Relaxed structures: P63/mmc Cr2AlC(0001) on F-43m ZnS(110)

12 cells of Cr2AlC(0001) on 4 of ZnS(110), with [11-20] along [001]; the film is strained by +3.5% and −4.9% in the plane and +0.4% along its normal. The learned potential PET-MAD placed the film on the substrate, for up to three pairs of terminations. DFT then relaxed up to 6 Å on each side of the interface, with the rest of the substrate held and the rest of the film rigid, and the same atoms of each slab alone.

The interface (24 Al, 24 C, 48 Cr, 40 S and 40 Zn atoms), relaxed in r2SCAN+rVV10:
176
Lattice="0 5.3705 0 -15.19 0 0 0 0 43.2" pbc="T T F"
S -11.394 4.121 6.593
S -7.597 4.121 6.593
S -3.799 4.121 6.593
S -0.002 4.121 6.593
Zn -13.294 3.067 7.158
Zn -9.497 3.067 7.158
Zn -5.699 3.067 7.158
Zn -1.902 3.067 7.158
Zn -15.188 5.366 8.533
Zn -11.391 5.366 8.533
Zn -7.593 5.366 8.533
Zn -3.796 5.366 8.533
S -13.29 1.343 8.635
S -9.493 1.343 8.635
S -5.695 1.343 8.635
S -1.898 1.343 8.635
Zn -13.29 2.696 10.541
Zn -9.493 2.696 10.541
Zn -5.695 2.696 10.541
Zn -1.898 2.696 10.541
S -11.391 4.047 10.492
S -7.594 4.047 10.492
S -3.796 4.047 10.492
S 0.001 4.047 10.492
Zn -11.393 0 12.412
Zn -7.595 0 12.412
Zn -3.798 0 12.412
Zn 0 0 12.412
S -13.291 1.343 12.412
S -9.494 1.343 12.412
S -5.696 1.343 12.412
S -1.899 1.343 12.412
Zn -13.291 2.685 14.31
Zn -9.494 2.685 14.31
Zn -5.696 2.685 14.31
Zn -1.899 2.685 14.31
S -11.393 4.028 14.31
S -7.595 4.028 14.31
S -3.798 4.028 14.31
S 0 4.028 14.31
Zn -11.393 0 16.209
Zn -7.595 0 16.209
Zn -3.798 0 16.209
Zn 0 0 16.209
S -13.291 1.343 16.209
S -9.494 1.343 16.209
S -5.696 1.343 16.209
S -1.899 1.343 16.209
Zn -13.291 2.685 18.108
Zn -9.494 2.685 18.108
Zn -5.696 2.685 18.108
Zn -1.899 2.685 18.108
S -11.393 4.028 18.108
S -7.595 4.028 18.108
S -3.798 4.028 18.108
S 0 4.028 18.108
Zn -7.575 0.011 19.986
Zn -3.79 0.02 19.986
Zn -0.019 0.043 19.962
S -13.284 1.32 20.004
S -5.686 1.33 19.975
Zn -11.37 5.36 20.016
S -9.486 1.334 20.054
S -1.897 1.379 20.053
Zn -13.382 2.709 21.827
S -7.53 3.986 21.812
S -3.82 3.993 21.813
Zn -5.67 2.572 21.934
S -11.402 3.937 21.853
S -0.017 4.144 21.879
Zn -9.425 2.67 21.97
Zn -1.891 2.739 21.953
S -5.634 1.125 23.804
Zn -7.496 4.886 23.909
Zn -3.763 4.88 23.915
Zn -11.706 4.707 23.979
Zn -14.503 4.849 23.969
S -13.816 2.097 24.12
S -9.061 2.106 24.239
S -2.15 2.104 24.209
Cr -0.404 2.129 25.758
Cr -13.175 0.828 25.882
Cr -5.564 2.122 25.898
Cr -13.193 3.428 25.882
Cr -8.178 3.441 25.928
Cr -2.975 3.441 25.903
Cr -5.57 4.915 25.864
Cr -8.163 0.861 25.97
Cr -2.963 0.864 25.952
Cr -10.507 2.145 25.986
Cr -10.636 4.842 26.093
Cr -0.512 4.829 26.07
C -4.703 3.513 26.859
C -7.251 4.844 26.945
C -14.803 0.812 26.988
C -4.691 0.832 26.955
C -12.275 2.14 26.965
C -7.215 2.164 26.968
C -14.811 3.461 26.984
C -12.311 4.82 26.982
C -2.19 4.826 26.984
C -9.758 0.818 27.094
C -2.148 2.157 27.064
C -9.766 3.488 27.081
Cr -6.365 0.815 28.044
Cr -3.865 2.183 28.041
Cr -6.359 3.521 27.998
Cr -3.866 4.832 28.021
Cr -11.477 0.808 28.1
Cr -1.308 0.803 28.081
Cr -13.959 2.139 28.09
Cr -8.882 2.16 28.148
Cr -11.479 3.481 28.1
Cr -1.309 3.49 28.088
Cr -13.961 4.822 28.073
Cr -8.867 4.834 28.108
Al -2.969 0.814 30.147
Al -5.485 2.16 30.143
Al -5.477 4.839 30.145
Al -13.084 0.802 30.169
Al -7.988 0.807 30.176
Al -10.551 2.147 30.175
Al -0.423 2.148 30.16
Al -13.084 3.489 30.169
Al -7.977 3.499 30.171
Al -2.966 3.5 30.155
Al -10.546 4.832 30.169
Al -0.417 4.835 30.177
Cr -11.434 0.808 32.243
Cr -6.371 0.808 32.243
Cr -1.308 0.808 32.243
Cr -13.966 2.151 32.243
Cr -8.902 2.151 32.243
Cr -3.839 2.151 32.243
Cr -11.434 3.494 32.243
Cr -6.371 3.494 32.243
Cr -1.308 3.494 32.243
Cr -13.966 4.836 32.243
Cr -8.902 4.836 32.243
Cr -3.839 4.836 32.243
C -14.832 0.808 33.332
C -9.768 0.808 33.332
C -4.705 0.808 33.332
C -12.3 2.151 33.332
C -7.237 2.151 33.332
C -2.173 2.151 33.332
C -14.832 3.493 33.332
C -9.768 3.493 33.332
C -4.705 3.493 33.332
C -12.3 4.836 33.332
C -7.237 4.836 33.332
C -2.173 4.836 33.332
Cr -13.165 0.808 34.4
Cr -8.102 0.808 34.4
Cr -3.038 0.808 34.4
Cr -10.633 2.151 34.4
Cr -5.57 2.151 34.4
Cr -0.507 2.151 34.4
Cr -13.165 3.493 34.4
Cr -8.102 3.493 34.4
Cr -3.038 3.493 34.4
Cr -10.633 4.836 34.4
Cr -5.57 4.836 34.4
Cr -0.507 4.836 34.4
Al -11.482 0.807 36.572
Al -6.418 0.807 36.572
Al -1.355 0.807 36.572
Al -14.013 2.149 36.572
Al -8.95 2.149 36.572
Al -3.886 2.149 36.572
Al -11.482 3.492 36.572
Al -6.418 3.492 36.572
Al -1.355 3.492 36.572
Al -14.013 4.834 36.572
Al -8.95 4.834 36.572
Al -3.886 4.834 36.572

The strained slab of P63/mmc Cr2AlC(0001) alone (24 Al, 24 C and 48 Cr atoms), relaxed in r2SCAN+rVV10:
96
Lattice="0 5.3705 0 -15.19 0 0 0 0 24" pbc="T T F"
Cr -13.13 0.789 6.726
Cr -8.067 0.789 6.726
Cr -3.003 0.789 6.726
Cr -10.598 2.131 6.726
Cr -5.535 2.131 6.725
Cr -0.472 2.131 6.726
Cr -13.13 3.474 6.726
Cr -8.067 3.474 6.726
Cr -3.003 3.474 6.726
Cr -10.598 4.817 6.726
Cr -5.535 4.817 6.725
Cr -0.472 4.817 6.726
C -14.798 0.789 7.741
C -9.735 0.789 7.741
C -4.671 0.789 7.741
C -12.266 2.131 7.741
C -7.203 2.131 7.741
C -2.14 2.131 7.741
C -14.798 3.474 7.741
C -9.735 3.474 7.741
C -4.671 3.474 7.741
C -12.266 4.817 7.741
C -7.203 4.817 7.741
C -2.14 4.817 7.741
Cr -11.421 0.789 8.842
Cr -6.358 0.789 8.842
Cr -1.295 0.789 8.842
Cr -13.953 2.131 8.842
Cr -8.89 2.131 8.842
Cr -3.826 2.131 8.842
Cr -11.421 3.474 8.842
Cr -6.358 3.474 8.842
Cr -1.295 3.474 8.842
Cr -13.953 4.817 8.842
Cr -8.89 4.817 8.842
Cr -3.826 4.817 8.842
Al -13.052 0.788 10.927
Al -7.989 0.788 10.927
Al -2.925 0.788 10.927
Al -10.52 2.131 10.927
Al -5.457 2.131 10.927
Al -0.394 2.131 10.927
Al -13.052 3.474 10.927
Al -7.989 3.474 10.927
Al -2.925 3.474 10.927
Al -10.52 4.816 10.927
Al -5.457 4.816 10.927
Al -0.394 4.816 10.927
Cr -11.409 0.788 13.009
Cr -6.345 0.788 13.009
Cr -1.282 0.788 13.009
Cr -13.94 2.131 13.009
Cr -8.877 2.131 13.009
Cr -3.814 2.131 13.009
Cr -11.409 3.473 13.009
Cr -6.345 3.473 13.009
Cr -1.282 3.473 13.009
Cr -13.94 4.816 13.009
Cr -8.877 4.816 13.009
Cr -3.814 4.816 13.009
C -14.806 0.788 14.098
C -9.743 0.788 14.098
C -4.68 0.788 14.098
C -12.275 2.131 14.098
C -7.211 2.131 14.098
C -2.148 2.131 14.098
C -14.806 3.473 14.098
C -9.743 3.473 14.098
C -4.68 3.473 14.098
C -12.275 4.816 14.098
C -7.211 4.816 14.098
C -2.148 4.816 14.098
Cr -13.139 0.788 15.166
Cr -8.076 0.788 15.166
Cr -3.013 0.788 15.166
Cr -10.608 2.13 15.166
Cr -5.545 2.13 15.166
Cr -0.481 2.13 15.166
Cr -13.139 3.473 15.166
Cr -8.076 3.473 15.166
Cr -3.013 3.473 15.166
Cr -10.608 4.816 15.166
Cr -5.545 4.816 15.166
Cr -0.481 4.816 15.166
Al -11.456 0.786 17.338
Al -6.393 0.786 17.338
Al -1.329 0.786 17.338
Al -13.988 2.129 17.338
Al -8.925 2.129 17.338
Al -3.861 2.129 17.338
Al -11.456 3.471 17.338
Al -6.393 3.471 17.338
Al -1.329 3.471 17.338
Al -13.988 4.814 17.338
Al -8.925 4.814 17.338
Al -3.861 4.814 17.338

The interface (24 Al, 24 C, 48 Cr, 40 S and 40 Zn atoms), relaxed in r2SCAN+rVV10:
176
Lattice="0 5.3705 0 -15.19 0 0 0 0 43.2" pbc="T T F"
S -11.394 4.121 6.591
S -7.597 4.121 6.591
S -3.799 4.121 6.591
S -0.002 4.121 6.591
Zn -13.294 3.067 7.156
Zn -9.497 3.067 7.156
Zn -5.699 3.067 7.156
Zn -1.902 3.067 7.156
Zn -15.188 5.366 8.531
Zn -11.391 5.366 8.531
Zn -7.593 5.366 8.531
Zn -3.796 5.366 8.531
S -13.29 1.343 8.633
S -9.493 1.343 8.633
S -5.695 1.343 8.633
S -1.898 1.343 8.633
Zn -13.29 2.696 10.539
Zn -9.493 2.696 10.539
Zn -5.695 2.696 10.539
Zn -1.898 2.696 10.539
S -11.391 4.047 10.49
S -7.594 4.047 10.49
S -3.796 4.047 10.49
S 0.001 4.047 10.49
Zn -11.393 0 12.41
Zn -7.595 0 12.41
Zn -3.798 0 12.41
Zn 0 0 12.41
S -13.291 1.343 12.41
S -9.494 1.343 12.41
S -5.696 1.343 12.41
S -1.899 1.343 12.41
Zn -13.291 2.685 14.309
Zn -9.494 2.685 14.309
Zn -5.696 2.685 14.309
Zn -1.899 2.685 14.309
S -11.393 4.028 14.309
S -7.595 4.028 14.309
S -3.798 4.028 14.309
S 0 4.028 14.309
Zn -11.393 0 16.207
Zn -7.595 0 16.207
Zn -3.798 0 16.207
Zn 0 0 16.207
S -13.291 1.343 16.207
S -9.494 1.343 16.207
S -5.696 1.343 16.207
S -1.899 1.343 16.207
Zn -13.291 2.685 18.106
Zn -9.494 2.685 18.106
Zn -5.696 2.685 18.106
Zn -1.899 2.685 18.106
S -11.393 4.028 18.106
S -7.595 4.028 18.106
S -3.798 4.028 18.106
S 0 4.028 18.106
Zn -15.166 0.012 20.002
Zn -7.581 0.04 19.972
Zn -3.812 0.04 19.964
S -9.508 1.315 19.972
S -1.89 1.327 19.98
S -5.699 1.378 20.04
Zn -11.414 5.358 20.014
S -13.279 1.358 20.062
Zn -9.46 2.681 21.82
Zn -1.909 2.707 21.84
S -15.164 3.963 21.84
S -3.8 4.038 21.812
S -7.602 4.051 21.842
S -11.379 3.994 21.906
Zn -13.269 2.641 22.042
Zn -5.709 2.746 21.95
S -1.89 1.282 23.682
S -9.396 1.404 23.767
Zn -3.762 5.158 23.798
Zn -0.327 4.901 23.88
S -5.49 1.675 24.01
Zn -7.974 4.713 24
Zn -10.941 4.859 23.983
S -13.508 1.44 24.076
Al -11.974 0.959 26.024
Al -6.777 0.953 26.024
Al -1.773 1.006 26.024
Al -9.376 2.333 25.963
Al -4.37 2.342 26.008
Al -6.888 3.748 26.035
Al -1.762 3.741 26.025
Al -14.399 2.349 26.071
Al -11.902 3.724 26.089
Al -14.476 4.947 26.131
Al -9.412 4.918 26.135
Al -4.287 4.94 26.148
Cr -10.279 0.97 28.029
Cr -0.14 0.973 28.049
Cr -7.741 2.33 28.004
Cr -2.686 2.335 28.013
Cr -5.204 0.971 28.056
Cr -12.8 2.327 28.07
Cr -10.278 3.648 28.1
Cr -0.137 3.65 28.112
Cr -5.211 3.653 28.066
Cr -12.805 5.015 28.084
Cr -7.741 5.008 28.106
Cr -2.64 5.014 28.082
C -8.598 0.988 29.126
C -3.526 0.987 29.129
C -11.127 2.307 29.149
C -6.066 2.314 29.131
C -1.008 2.313 29.141
C -8.591 3.655 29.148
C -3.528 3.663 29.138
C -13.657 0.985 29.154
C -13.654 3.661 29.166
C -11.123 5.008 29.152
C -6.061 5.006 29.15
C -0.987 5.008 29.163
Cr -11.981 0.976 30.229
Cr -6.917 0.987 30.219
Cr -1.86 0.986 30.221
Cr -14.512 2.313 30.235
Cr -9.445 2.311 30.22
Cr -4.384 2.32 30.214
Cr -11.979 3.664 30.234
Cr -6.925 3.655 30.219
Cr -1.863 3.658 30.222
Cr -14.514 5.009 30.235
Cr -9.454 5.01 30.222
Cr -4.384 5.007 30.219
Al -10.335 0.978 32.307
Al -5.272 0.978 32.307
Al -0.208 0.978 32.307
Al -12.867 2.32 32.307
Al -7.803 2.32 32.307
Al -2.74 2.32 32.307
Al -10.335 3.663 32.307
Al -5.272 3.663 32.307
Al -0.208 3.663 32.307
Al -12.867 5.005 32.307
Al -7.803 5.005 32.307
Al -2.74 5.005 32.307
Cr -12.002 0.979 34.417
Cr -6.939 0.979 34.417
Cr -1.875 0.979 34.417
Cr -14.534 2.321 34.417
Cr -9.47 2.321 34.417
Cr -4.407 2.321 34.417
Cr -12.002 3.664 34.417
Cr -6.939 3.664 34.417
Cr -1.875 3.664 34.417
Cr -14.534 5.007 34.417
Cr -9.47 5.007 34.417
Cr -4.407 5.007 34.417
C -13.672 0.978 35.523
C -8.609 0.978 35.523
C -3.545 0.978 35.523
C -11.14 2.321 35.523
C -6.077 2.321 35.523
C -1.014 2.321 35.523
C -13.672 3.663 35.523
C -8.609 3.663 35.523
C -3.545 3.663 35.523
C -11.14 5.006 35.523
C -6.077 5.006 35.523
C -1.014 5.006 35.523
Cr -10.271 0.977 36.554
Cr -5.208 0.977 36.554
Cr -0.145 0.977 36.554
Cr -12.803 2.32 36.554
Cr -7.74 2.32 36.554
Cr -2.676 2.32 36.554
Cr -10.271 3.662 36.554
Cr -5.208 3.662 36.554
Cr -0.145 3.662 36.554
Cr -12.803 5.005 36.554
Cr -7.74 5.005 36.554
Cr -2.676 5.005 36.554

The strained slab of P63/mmc Cr2AlC(0001) alone (24 Al, 24 C and 48 Cr atoms), relaxed in r2SCAN+rVV10:
96
Lattice="0 5.3705 0 -15.19 0 0 0 0 24" pbc="T T F"
Al -11.935 0.997 6.758
Al -6.872 0.996 6.758
Al -1.809 0.996 6.758
Al -14.467 2.339 6.758
Al -9.404 2.339 6.758
Al -4.34 2.339 6.758
Al -11.935 3.682 6.758
Al -6.872 3.682 6.758
Al -1.809 3.682 6.758
Al -14.467 5.024 6.758
Al -9.404 5.024 6.758
Al -4.34 5.024 6.758
Cr -10.26 0.996 8.856
Cr -5.196 0.996 8.856
Cr -0.133 0.996 8.856
Cr -12.791 2.339 8.856
Cr -7.728 2.339 8.856
Cr -2.665 2.339 8.856
Cr -10.26 3.682 8.856
Cr -5.196 3.682 8.856
Cr -0.133 3.682 8.856
Cr -12.791 5.024 8.856
Cr -7.728 5.024 8.856
Cr -2.665 5.024 8.856
C -13.649 0.996 9.935
C -8.585 0.996 9.935
C -3.522 0.996 9.935
C -11.117 2.339 9.935
C -6.054 2.339 9.935
C -0.99 2.339 9.935
C -13.649 3.682 9.935
C -8.585 3.682 9.935
C -3.522 3.682 9.935
C -11.117 5.024 9.935
C -6.054 5.024 9.935
C -0.99 5.024 9.935
Cr -11.972 0.996 11.014
Cr -6.909 0.996 11.014
Cr -1.845 0.996 11.014
Cr -14.504 2.339 11.014
Cr -9.44 2.339 11.014
Cr -4.377 2.339 11.014
Cr -11.972 3.682 11.014
Cr -6.909 3.682 11.014
Cr -1.845 3.682 11.014
Cr -14.504 5.024 11.014
Cr -9.44 5.024 11.014
Cr -4.377 5.024 11.014
Al -10.324 0.996 13.096
Al -5.261 0.996 13.096
Al -0.198 0.996 13.096
Al -12.856 2.339 13.096
Al -7.793 2.339 13.096
Al -2.729 2.339 13.096
Al -10.324 3.681 13.096
Al -5.261 3.681 13.096
Al -0.198 3.681 13.096
Al -12.856 5.024 13.096
Al -7.793 5.024 13.096
Al -2.729 5.024 13.096
Cr -11.991 0.997 15.206
Cr -6.928 0.997 15.206
Cr -1.865 0.997 15.206
Cr -14.523 2.34 15.206
Cr -9.46 2.34 15.206
Cr -4.396 2.34 15.206
Cr -11.991 3.682 15.206
Cr -6.928 3.682 15.206
Cr -1.865 3.682 15.206
Cr -14.523 5.025 15.206
Cr -9.46 5.025 15.206
Cr -4.396 5.025 15.206
C -13.661 0.996 16.312
C -8.598 0.996 16.312
C -3.535 0.996 16.312
C -11.13 2.339 16.312
C -6.066 2.339 16.312
C -1.003 2.339 16.312
C -13.661 3.682 16.312
C -8.598 3.682 16.312
C -3.535 3.682 16.312
C -11.13 5.024 16.312
C -6.066 5.024 16.312
C -1.003 5.024 16.312
Cr -10.261 0.995 17.344
Cr -5.197 0.995 17.344
Cr -0.134 0.995 17.344
Cr -12.792 2.338 17.344
Cr -7.729 2.338 17.344
Cr -2.666 2.338 17.344
Cr -10.261 3.681 17.344
Cr -5.197 3.681 17.344
Cr -0.134 3.681 17.344
Cr -12.792 5.023 17.344
Cr -7.729 5.023 17.344
Cr -2.666 5.023 17.344
